Relaxed structures from a DFT study of an O vacancy near the interface of amorphous HfO2 on amorphous InGaZn4O7

They can include metastable forms and reference structures, such as a clean host or a free molecule. Learned potentials proposed many of the starting structures, and made any amorphous part.

A periodic cell (Ga11Hf40In11O156Zn44, charge +1, net moment 1 μB), relaxed in r2SCAN:
262
Lattice="11 0 0 0 11 0 0 0 26.5684" pbc="T T T"
O 4.381 8.56 0.114
O 10.944 7.082 0.517
O 2.953 6.413 0.624
O 9.719 9.46 0.837
In 1.514 2.449 0.862
O 6.753 8.932 0.928
Zn 0.163 10.745 1.044
Zn 7.343 7.078 1.118
O 6.175 5.522 1.313
Zn 5.892 1.755 1.472
O 1.264 4.422 1.455
Zn 2.868 8.319 1.451
O 1.869 9.92 1.452
O 5.165 10.939 1.532
In 7.991 10.464 1.589
O 10.872 1.529 2.003
Zn 4.419 5.966 1.972
Zn 10.176 7.884 2.167
Zn 3.32 10.997 2.186
O 7.806 1.406 2.281
O 2.636 1.805 2.498
Zn 5.538 9.094 2.548
O 5.385 3.22 2.588
O 8.903 4.088 2.648
Zn 6.926 4.326 2.694
Ga 9.307 2.324 2.754
O 8.429 7.221 2.77
O 4.224 7.755 2.861
Zn 1.449 5.12 3.214
O 3.431 5.374 3.595
O 0.111 6.48 3.628
O 7.049 9.923 3.586
Zn 0.978 1.79 3.732
In 3.732 3.177 3.771
O 10.255 9.137 3.896
O 3.993 10.517 4.028
In 9.053 5.665 4.106
Zn 5.786 0.202 4.4
O 1.702 3.485 4.438
Zn 8.215 8.645 4.446
O 9.956 1.838 4.496
O 7.104 4.83 4.614
Ga 3.597 6.991 4.607
O 2.184 8.315 4.563
Zn 10.134 10.9 4.715
Ga 0.398 7.919 4.763
O 5.027 2.016 5.049
O 1.26 0.253 5.115
Ga 2.729 9.983 5.189
Zn 6.378 3.315 5.476
O 8.285 7.153 5.661
O 5.055 7.338 5.679
O 10.065 4.914 5.848
Zn 1.057 4.637 5.928
Zn 9.564 3.023 6.097
Zn 6.533 6.097 6.069
O 8.905 10.348 6.115
O 2.39 6.055 6.249
O 6 10.801 6.397
O 0.101 7.905 6.581
Ga 1.173 1.296 6.674
O 7.773 2.363 6.739
Zn 5.367 8.936 6.706
Zn 4.672 1.269 6.794
Ga 7.689 0.448 6.94
O 5.367 4.463 6.882
O 3.265 9.423 6.909
O 0.449 2.944 6.954
In 9.489 6.516 7.304
O 2.849 1.075 7.424
Zn 10.193 9.521 7.376
Zn 3.712 5.247 7.457
Zn 1.998 7.632 7.554
O 0.113 0.24 7.769
O 7.675 5.448 7.946
O 6.359 8.295 8.312
In 6.613 3.579 8.401
O 5.221 1.974 8.548
Ga 2.657 10.413 8.493
Zn 0.648 3.84 8.741
O 10.729 5.552 8.733
O 7.697 0.21 8.763
O 3.518 6.855 8.828
O 9.42 8.364 8.793
O 2.614 4.109 8.884
O 1.485 9.022 8.929
Zn 3.313 2.32 9.221
Zn 4.638 8.339 9.38
Ga 0.239 0.896 9.494
In 6.721 6.421 9.512
Zn 5.797 0.474 9.609
O 4.216 10.226 9.606
In 7.717 9.295 9.809
O 2.044 0.74 9.863
O 10.695 2.571 9.897
O 5.377 4.854 10.056
In 10.917 8.926 10.347
Zn 8.32 1.301 10.45
O 7.367 3.027 10.421
In 3.324 5.468 10.428
Ga 10.268 5.894 10.446
O 10.077 10.904 10.486
O 8.411 6.132 10.833
O 6.106 7.979 10.812
O 3.987 2.115 11.112
O 0.493 7.077 11.179
O 6.947 10.97 11.155
Zn 5.55 3.305 11.362
In 3.36 0.006 11.531
Zn 8.379 4.265 11.529
O 8.941 8.842 11.561
O 10.369 4.538 11.733
Zn 10.724 2.616 11.858
O 1.584 9.831 11.959
O 2.26 4.625 12.072
O 3.72 6.895 12.077
Zn 2.126 7.998 12.111
Zn 9.277 10.597 12.32
Ga 5.181 7.974 12.435
O 9.085 1.568 12.51
Zn 2.655 2.685 12.457
Zn 8.245 7.314 12.502
O 4.694 9.729 12.582
Zn 0.637 5.598 12.912
Zn 6.31 10.835 12.991
O 0.92 1.803 13.179
O 5.035 4.005 13.165
O 8.051 4.223 13.448
O 3.716 0.922 13.54
O 6.443 7.045 13.458
Zn 3.392 5.149 13.648
Zn 1.013 10.831 13.594
O 6.485 1.688 13.801
O 1.423 7.325 13.782
Ga 8.168 2.402 13.892
Zn 6.35 5.104 13.943
O 9.512 6.654 13.852
O 10.15 10.001 14.005
Zn 10.708 8.092 14.319
O 7.07 9.547 14.293
O 2.852 3.209 14.407
O 0.184 4.581 14.577
Hf 4.736 2.355 14.694
Zn 3.988 10.356 14.716
O 4.392 8.404 14.896
Hf 0.968 2.83 15.072
Hf 9.288 5.133 15.147
O 1.983 10.05 15.11
O 9.238 2.915 15.355
Hf 8.683 10.043 15.433
O 3.069 5.887 15.452
Hf 2.505 7.824 15.485
Hf 6.438 7.831 15.486
O 7.253 5.688 15.607
O 5.05 3.894 16.048
O 4.856 0.845 16.088
O 8.405 8.161 16.096
O 7.795 0.65 16.231
O 0.283 1.295 16.19
O 0.535 8.007 16.18
O 1.938 3.379 16.788
O 10.036 9.962 16.896
O 9.664 5.861 16.975
O 5.371 6.746 16.967
O 6.015 9.261 16.955
Hf 1.109 10.367 17.014
Hf 3.388 4.743 17.126
Hf 9.102 1.975 17.268
O 2.83 8.867 17.267
Hf 6.548 4.969 17.446
Hf 6.022 0.23 17.574
Hf 10.088 7.837 17.56
O 7.743 3.406 17.673
O 2.143 0.674 18.045
O 10.42 3.469 18.002
Hf 4.507 8.15 18.138
O 2.955 6.318 18.329
Hf 1.084 2.289 18.434
O 10.406 0.965 18.532
O 4.932 4.408 18.521
O 0.39 9.235 18.75
O 7.776 0.707 18.751
O 7.685 6.013 18.781
O 8.713 8.678 18.903
O 4.867 10.078 18.874
O 0.09 6.57 19.043
Hf 9.529 5.007 19.085
O 5.35 1.634 19.229
O 2.392 3.845 19.176
Hf 9.418 10.561 19.598
O 5.575 7.516 19.789
Hf 1.787 5.679 20.025
Hf 4.267 3.331 20.101
O 8.686 3.498 20.254
Hf 7.657 7.647 20.28
Hf 4.454 0.044 20.535
Hf 7.249 1.981 20.512
O 0.78 2.051 20.495
Hf 1.199 8.937 20.527
O 2.49 10.443 20.564
O 10.926 4.636 20.671
O 2.688 7.554 20.66
O 9.017 1.059 20.948
O 8.956 6.334 20.936
O 5.973 3.535 21.096
O 10.918 10.429 21.07
O 3.469 1.748 21.163
O 3.545 5.012 21.186
O 8.381 9.495 21.264
O 6.25 0.46 21.426
Hf 10.139 2.71 21.491
Hf 4.67 7.366 21.655
O 4.726 9.464 21.829
Hf 1.677 0.833 21.874
O 10.959 7.982 22.007
O 6.7 7.965 22.145
O 1.36 5.883 22.284
Hf 10.189 5.864 22.452
O 7.711 2.494 22.648
O 5.723 5.885 22.603
Hf 9.884 9.892 22.833
Hf 6.601 9.971 22.758
O 10.89 1.16 22.937
O 1.703 3.146 22.91
O 1.671 9.672 22.926
Hf 6.501 4.093 23.038
O 10.252 3.903 23.132
Hf 2.89 4.622 23.117
O 3.558 7.272 23.343
Hf 1.518 7.663 23.443
O 8.248 5.463 23.459
O 8.276 10.887 23.548
O 4.583 3.469 23.628
O 2.469 0.93 23.77
O 8.8 8.292 23.77
Hf 7.102 7.067 24.106
O 5.71 0.563 24.224
O 10.913 6.709 24.426
Hf 0.494 2.442 24.522
O 6.028 8.861 24.502
Hf 7.714 1.476 24.671
O 10.805 9.648 24.688
O 2.41 5.654 24.809
Hf 4.077 1.856 24.877
Zn 9.116 4.131 24.882
O 7.18 3.548 24.995
Hf 1.865 10.392 24.974
O 9.52 2.067 25.083
O 5.591 6.054 25.217
O 2.14 8.378 25.256
Hf 3.898 7.112 25.454
O 2.376 2.892 25.571
Hf 9.843 8.091 25.626
O 10.948 4.11 25.679
O 3.656 0.006 25.801
O 8.176 7.002 25.902
O 0.819 0.843 26.008
Hf 5.54 10.143 26.102
O 7.288 0.325 26.301
Zn 5.914 4.368 26.304
O 5.126 2.565 26.396
Hf 1.084 5.601 26.408

A periodic cell (Ga11Hf40In11O156Zn44, charge +2), relaxed in HSE06:
262
Lattice="11 0 0 0 11 0 0 0 26.5684" pbc="T T T"
O 4.392 8.568 0.081
O 10.951 7.091 0.518
O 2.951 6.431 0.597
In 1.521 2.465 0.851
O 6.769 8.941 0.902
O 9.723 9.472 0.851
Zn 0.177 10.758 1.027
Zn 7.344 7.075 1.1
O 6.165 5.523 1.315
Zn 5.896 1.758 1.45
O 1.286 4.435 1.439
Zn 2.855 8.345 1.365
O 1.857 9.931 1.514
O 5.154 10.942 1.521
In 7.992 10.475 1.554
Zn 4.4 5.984 1.934
O 10.887 1.554 1.995
Zn 3.317 0.017 2.202
Zn 10.182 7.886 2.169
O 7.827 1.395 2.265
O 2.635 1.831 2.49
Zn 5.549 9.13 2.494
O 5.393 3.199 2.609
Ga 9.315 2.322 2.737
O 8.893 4.08 2.668
Zn 6.915 4.333 2.696
O 8.438 7.201 2.769
O 4.231 7.793 2.807
Zn 1.461 5.127 3.203
O 3.441 5.414 3.603
O 7.052 9.922 3.574
Zn 0.983 1.805 3.729
O 0.109 6.464 3.657
In 3.732 3.188 3.755
O 10.259 9.12 3.924
O 3.977 10.523 4.049
In 9.049 5.649 4.107
Zn 5.773 0.18 4.415
O 1.722 3.497 4.437
Zn 8.209 8.597 4.381
O 9.96 1.833 4.479
Ga 3.664 7.077 4.501
O 7.095 4.827 4.619
O 2.191 8.298 4.616
Zn 10.123 10.894 4.713
Ga 0.4 7.898 4.785
O 1.263 0.262 5.13
O 4.999 2.037 5.063
Ga 2.718 9.987 5.207
Zn 6.354 3.326 5.491
O 8.274 7.141 5.661
O 5.046 7.363 5.662
O 10.029 4.893 5.849
Zn 1.024 4.606 5.94
Zn 6.514 6.106 6.045
Zn 9.549 2.998 6.085
O 8.917 10.417 6.145
O 2.289 5.998 6.385
O 5.998 10.816 6.405
O 0.056 7.896 6.589
Ga 1.172 1.279 6.696
Zn 5.342 8.945 6.737
Zn 4.655 1.274 6.798
O 7.753 2.375 6.761
O 5.367 4.486 6.908
O 3.275 9.461 6.923
Ga 7.671 0.467 6.963
O 0.425 2.912 6.966
In 9.471 6.492 7.292
Zn 10.156 9.516 7.371
O 2.843 1.087 7.451
Zn 3.692 5.24 7.478
Zn 1.949 7.568 7.606
O 0.168 0.19 7.801
O 7.668 5.447 7.985
O 6.34 8.293 8.335
In 6.595 3.597 8.416
O 5.231 1.984 8.55
Ga 2.644 10.4 8.507
O 10.696 5.542 8.733
O 7.685 0.201 8.776
Zn 0.641 3.837 8.752
O 9.389 8.364 8.793
O 2.607 4.094 8.947
O 3.54 6.836 8.861
O 1.498 8.987 8.953
Zn 3.312 2.303 9.237
Zn 4.627 8.331 9.428
Ga 0.256 0.875 9.513
In 6.723 6.429 9.526
Zn 5.783 0.472 9.611
O 4.21 10.222 9.615
In 7.704 9.298 9.823
O 2.054 0.718 9.881
O 10.712 2.544 9.902
O 5.393 4.856 10.065
In 10.889 8.911 10.316
O 7.366 3.031 10.41
Ga 10.251 5.897 10.444
Zn 8.302 1.296 10.47
In 3.346 5.463 10.45
O 10.091 10.88 10.487
O 8.404 6.122 10.836
O 6.138 7.973 10.823
O 4.001 2.09 11.119
O 0.46 7.092 11.162
O 6.942 10.968 11.153
Zn 5.549 3.297 11.369
Zn 8.387 4.262 11.527
O 8.932 8.838 11.543
In 3.365 10.991 11.548
O 10.381 4.534 11.71
Zn 10.727 2.61 11.862
O 3.715 6.965 11.974
O 1.598 9.848 11.971
O 2.296 4.633 12.095
Zn 2.099 8.005 12.098
Zn 9.301 10.578 12.322
Ga 5.179 7.979 12.437
O 9.082 1.565 12.495
Zn 2.676 2.671 12.473
Zn 8.244 7.318 12.507
O 4.712 9.732 12.562
Zn 0.637 5.586 12.913
Zn 6.307 10.835 12.998
O 0.931 1.804 13.176
O 5.041 3.995 13.171
O 8.052 4.213 13.438
O 3.744 0.912 13.541
O 6.43 7.042 13.455
Zn 1.016 10.824 13.606
Zn 3.378 5.08 13.712
O 6.502 1.683 13.813
O 1.432 7.311 13.77
Ga 8.178 2.4 13.887
Zn 6.358 5.101 13.943
O 9.511 6.647 13.851
O 10.15 9.99 14.004
Zn 10.717 8.073 14.335
O 7.098 9.544 14.283
O 2.859 3.176 14.422
O 0.175 4.562 14.565
Hf 4.753 2.344 14.706
Zn 3.984 10.364 14.759
O 4.397 8.402 14.874
Hf 0.964 2.82 15.079
O 1.986 10.042 15.116
Hf 9.288 5.13 15.152
O 9.236 2.907 15.349
Hf 8.694 10.036 15.449
O 3.07 5.883 15.467
Hf 2.511 7.819 15.476
Hf 6.444 7.839 15.481
O 7.258 5.687 15.601
O 5.048 3.895 16.045
O 4.865 0.841 16.094
O 8.408 8.162 16.101
O 0.283 1.294 16.195
O 0.551 7.982 16.179
O 7.807 0.638 16.251
O 1.928 3.381 16.782
O 6.015 9.265 16.946
O 10.069 9.938 16.882
O 9.669 5.86 16.971
O 5.386 6.754 16.961
Hf 1.126 10.351 17.027
Hf 3.383 4.735 17.145
Hf 9.102 1.983 17.275
O 2.852 8.859 17.252
Hf 6.549 4.979 17.443
Hf 6.032 0.232 17.585
Hf 10.105 7.834 17.567
O 7.757 3.428 17.662
O 2.147 0.675 18.039
O 10.42 3.463 18.003
Hf 4.525 8.156 18.131
O 2.96 6.316 18.333
Hf 1.083 2.284 18.421
O 10.402 0.957 18.527
O 4.938 4.404 18.514
O 0.421 9.22 18.749
O 7.776 0.721 18.761
O 7.69 6.022 18.776
O 8.733 8.687 18.909
O 4.883 10.077 18.875
O 0.089 6.556 19.037
O 2.402 3.847 19.149
Hf 9.526 5.005 19.084
O 5.353 1.632 19.233
Hf 9.412 10.575 19.612
O 5.582 7.522 19.787
Hf 1.79 5.683 20.016
Hf 4.267 3.333 20.096
O 8.689 3.497 20.255
Hf 7.666 7.647 20.271
Hf 4.46 0.05 20.532
Hf 7.248 1.988 20.528
O 0.784 2.056 20.482
Hf 1.208 8.949 20.541
O 2.498 10.452 20.573
O 10.925 4.637 20.669
O 2.683 7.55 20.665
O 8.962 6.333 20.923
O 9.019 1.071 20.956
O 5.972 3.545 21.089
O 10.912 10.427 21.066
O 3.473 1.752 21.15
O 3.522 4.989 21.183
O 8.377 9.503 21.268
O 6.249 0.459 21.423
Hf 10.151 2.715 21.481
Hf 4.675 7.385 21.652
O 4.741 9.466 21.821
Hf 1.684 0.851 21.866
O 10.96 7.979 22.01
O 6.71 7.96 22.135
O 1.353 5.881 22.285
Hf 10.189 5.862 22.437
O 7.68 2.491 22.65
O 5.709 5.898 22.608
Hf 6.618 9.965 22.74
Hf 9.89 9.892 22.835
O 10.9 1.16 22.934
O 1.689 3.132 22.903
O 1.654 9.67 22.913
Hf 6.487 4.105 23.029
O 10.245 3.905 23.123
Hf 2.872 4.612 23.108
O 3.553 7.29 23.333
O 8.242 5.47 23.443
Hf 1.512 7.658 23.441
O 8.279 10.886 23.549
O 4.571 3.479 23.624
O 2.501 0.922 23.746
O 8.805 8.301 23.775
Hf 7.111 7.074 24.101
O 5.709 0.573 24.232
O 10.916 6.712 24.433
Hf 0.476 2.45 24.52
O 6.038 8.87 24.483
Hf 7.707 1.484 24.65
O 10.811 9.648 24.688
O 2.409 5.669 24.793
Hf 4.074 1.86 24.873
Zn 9.107 4.137 24.871
Hf 1.867 10.402 24.939
O 7.171 3.555 24.979
O 9.51 2.08 25.077
O 5.598 6.072 25.215
O 2.145 8.394 25.246
Hf 3.903 7.121 25.422
O 2.364 2.894 25.558
Hf 9.848 8.095 25.623
O 10.943 4.119 25.677
O 3.651 0.011 25.79
O 8.19 6.997 25.894
O 0.829 0.849 25.995
Hf 5.541 10.157 26.075
O 7.274 0.347 26.296
Zn 5.909 4.379 26.286
O 5.111 2.582 26.395
Hf 1.08 5.609 26.388

A periodic cell (Ga11Hf40In11O156Zn44), relaxed in HSE06:
262
Lattice="11 0 0 0 11 0 0 0 26.5684" pbc="T T T"
O 4.375 8.541 0.01
O 2.922 6.371 0.561
O 10.898 7.081 0.55
In 1.471 2.499 0.874
O 9.672 9.475 0.895
O 6.692 8.952 0.957
Zn 7.303 7.105 1.149
Zn 0.096 10.775 1.099
O 1.879 9.959 1.185
O 6.138 5.543 1.311
O 1.156 4.456 1.397
Zn 2.855 8.321 1.353
Zn 5.864 1.756 1.456
O 5.119 10.946 1.511
In 7.934 10.459 1.629
O 10.84 1.554 2.017
Zn 4.374 5.981 1.957
Zn 3.272 0.018 2.137
Zn 10.134 7.86 2.213
O 7.779 1.398 2.296
O 2.6 1.819 2.471
O 5.346 3.225 2.559
Zn 5.473 9.117 2.588
O 8.864 4.085 2.662
Zn 6.883 4.338 2.704
Ga 9.267 2.326 2.78
O 8.388 7.208 2.794
O 4.137 7.774 2.801
Zn 1.409 5.129 3.16
O 3.396 5.377 3.56
O 0.075 6.48 3.636
O 7.006 9.917 3.602
Zn 0.946 1.807 3.745
In 3.71 3.183 3.755
O 10.242 9.137 3.908
O 3.95 10.514 3.98
In 9.019 5.654 4.126
Zn 5.739 0.216 4.412
O 1.68 3.508 4.385
O 9.932 1.832 4.501
O 2.15 8.32 4.547
Zn 8.194 8.652 4.486
O 7.072 4.824 4.609
Ga 3.542 6.976 4.605
Ga 0.374 7.911 4.774
Zn 10.121 10.898 4.754
O 4.988 2.044 5.047
O 1.255 0.26 5.106
Ga 2.714 9.978 5.178
Zn 6.369 3.316 5.518
O 5.047 7.364 5.588
O 8.273 7.132 5.678
O 10.055 4.908 5.844
Zn 1.05 4.635 5.897
Zn 6.501 6.11 6.044
Zn 9.565 3.013 6.118
O 8.881 10.319 6.124
O 2.408 6.048 6.211
O 5.982 10.804 6.387
O 0.094 7.882 6.585
Ga 1.18 1.285 6.679
O 7.769 2.34 6.744
Zn 5.353 8.92 6.697
Zn 4.67 1.282 6.803
Ga 7.67 0.429 6.949
O 0.471 2.942 6.928
O 5.398 4.496 6.91
O 3.256 9.415 6.889
In 9.492 6.491 7.317
O 2.848 1.047 7.422
Zn 10.187 9.502 7.391
Zn 3.706 5.231 7.459
Zn 1.979 7.618 7.561
O 0.1 0.237 7.75
O 7.74 5.394 7.993
O 6.36 8.253 8.287
In 6.641 3.561 8.416
Ga 2.666 10.394 8.49
O 5.235 1.97 8.557
Zn 0.654 3.833 8.726
O 10.781 5.573 8.742
O 7.68 0.175 8.77
O 3.488 6.844 8.818
O 9.425 8.342 8.799
O 2.632 4.078 8.889
O 1.465 9.034 8.921
Zn 3.334 2.292 9.238
Zn 4.655 8.309 9.353
Ga 0.248 0.869 9.479
In 6.771 6.377 9.517
Zn 5.786 0.451 9.626
O 4.208 10.195 9.613
O 10.69 2.544 9.845
In 7.718 9.264 9.798
O 2.052 0.723 9.861
O 5.387 4.845 10.064
Zn 8.318 1.281 10.446
In 3.339 5.461 10.402
In 10.92 8.904 10.352
O 7.402 3.023 10.45
Ga 10.313 5.896 10.457
O 10.096 10.879 10.478
O 6.119 7.932 10.77
O 8.457 6.112 10.861
O 4.054 2.021 11.137
O 0.5 7.096 11.225
O 6.951 10.957 11.178
Zn 5.589 3.295 11.36
O 8.933 8.816 11.534
In 3.334 10.957 11.533
Zn 8.435 4.255 11.557
O 10.427 4.524 11.716
Zn 10.767 2.593 11.796
O 2.303 4.613 12.052
O 3.739 6.832 12.099
O 1.621 9.817 12.062
Zn 2.126 7.966 12.238
Zn 9.274 10.571 12.297
Zn 2.724 2.716 12.37
Ga 5.234 7.868 12.382
O 9.162 1.561 12.537
Zn 8.351 7.282 12.536
O 4.664 9.593 12.544
O 1.068 1.787 12.99
Zn 0.67 5.524 12.958
Zn 6.232 10.848 12.989
O 5.136 3.989 13.175
O 8.15 4.236 13.5
O 6.5 7.021 13.459
O 3.998 0.773 13.643
Zn 3.511 5.175 13.556
Zn 0.958 10.823 13.736
O 6.604 1.658 13.867
Ga 8.251 2.413 13.894
O 1.476 7.18 13.883
Zn 6.437 5.077 14.004
O 9.556 6.647 13.965
O 10.106 9.916 13.961
O 7.054 9.547 14.292
O 2.974 3.105 14.362
Zn 10.81 8.079 14.387
Zn 3.908 10.035 14.45
O 0.148 4.433 14.561
Hf 4.856 2.324 14.708
Hf 1.105 2.714 14.936
O 4.403 8.223 14.979
O 2.052 9.723 15.062
Hf 9.357 5.13 15.249
O 3.138 5.7 15.394
Hf 8.671 10.059 15.425
O 9.155 2.882 15.461
Hf 6.458 7.851 15.45
O 0.616 0.921 15.617
O 7.322 5.735 15.656
Hf 2.519 7.591 15.683
O 5.183 3.975 16.059
O 8.382 8.222 16.171
O 7.825 0.629 16.346
O 0.582 7.87 16.281
O 4.958 1.205 16.352
O 1.885 3.232 16.72
O 10.165 9.893 16.699
O 6.005 9.397 16.901
Hf 1.202 10.34 16.905
O 5.449 6.86 17.027
Hf 3.372 4.543 17.064
O 9.752 5.926 17.097
Hf 8.948 2.099 17.369
O 2.872 8.85 17.374
Hf 6.479 5.107 17.474
Hf 6.085 0.358 17.642
Hf 10.088 7.961 17.603
O 10.409 3.456 17.891
O 7.837 3.683 17.884
O 2.081 0.725 17.971
O 2.653 6.143 18.016
Hf 4.669 8.386 18.092
O 10.367 0.991 18.319
Hf 1.064 2.316 18.479
O 4.899 4.484 18.554
O 0.302 9.486 18.71
O 7.788 0.909 18.843
O 7.685 6.164 18.811
O 8.704 8.864 18.935
O 4.943 10.208 18.909
O 2.503 3.733 19.071
Hf 9.423 4.944 19.053
O 5.354 1.707 19.332
O 0.286 7.023 19.289
Hf 9.504 10.694 19.646
Hf 1.806 5.676 19.849
O 5.612 7.66 19.785
Hf 4.271 3.311 20.115
O 0.121 4.484 20.209
Hf 7.702 7.717 20.276
O 8.729 3.563 20.354
Hf 1.125 8.771 20.365
O 0.844 1.888 20.466
Hf 4.435 0.063 20.596
O 2.753 7.505 20.566
O 2.507 10.311 20.591
Hf 7.269 2.062 20.668
O 9.052 6.395 20.905
O 9.13 1.198 20.985
O 5.973 3.636 21.118
O 10.978 10.373 21.076
O 3.382 4.936 21.17
O 3.453 1.713 21.255
O 8.425 9.578 21.325
O 6.285 0.442 21.4
Hf 10.345 2.849 21.453
Hf 4.653 7.45 21.629
Hf 1.665 0.677 21.92
O 4.744 9.504 21.888
O 6.736 7.988 22.137
O 10.989 8.084 22.075
O 1.196 5.919 22.293
O 5.634 5.943 22.556
O 7.49 2.466 22.736
Hf 9.982 6.178 22.671
Hf 6.652 9.991 22.733
O 1.424 3.11 22.807
O 10.859 1.082 22.94
O 10.099 4.152 22.943
Hf 9.94 9.933 22.854
Hf 2.645 4.58 23.029
Hf 6.353 4.153 23.099
O 1.686 9.73 23.093
O 3.549 7.389 23.337
O 8.096 5.483 23.499
Hf 1.532 7.692 23.465
O 4.426 3.51 23.599
O 8.284 10.825 23.645
O 8.938 8.068 23.672
O 2.328 0.99 23.878
Hf 7.052 7.113 24.127
O 5.693 0.599 24.225
O 6.115 8.924 24.494
Hf 0.485 2.318 24.551
O 10.95 6.74 24.552
Hf 7.643 1.479 24.677
O 2.376 5.673 24.722
Zn 9.102 4.073 24.768
O 10.748 9.668 24.763
Hf 4.027 1.883 24.871
O 9.491 2.08 24.998
O 7.146 3.55 25.025
Hf 1.855 10.364 25.137
O 5.575 6.021 25.165
O 2.082 8.326 25.318
Hf 3.868 7.061 25.414
O 2.339 2.924 25.576
O 10.948 4.104 25.556
Hf 9.832 8.114 25.694
O 3.67 0.026 25.78
O 8.116 7.116 25.914
O 0.771 0.871 26.069
Hf 5.535 10.157 26.102
O 7.253 0.354 26.334
Zn 5.908 4.364 26.338
Hf 1.029 5.622 26.327
O 5.077 2.579 26.38
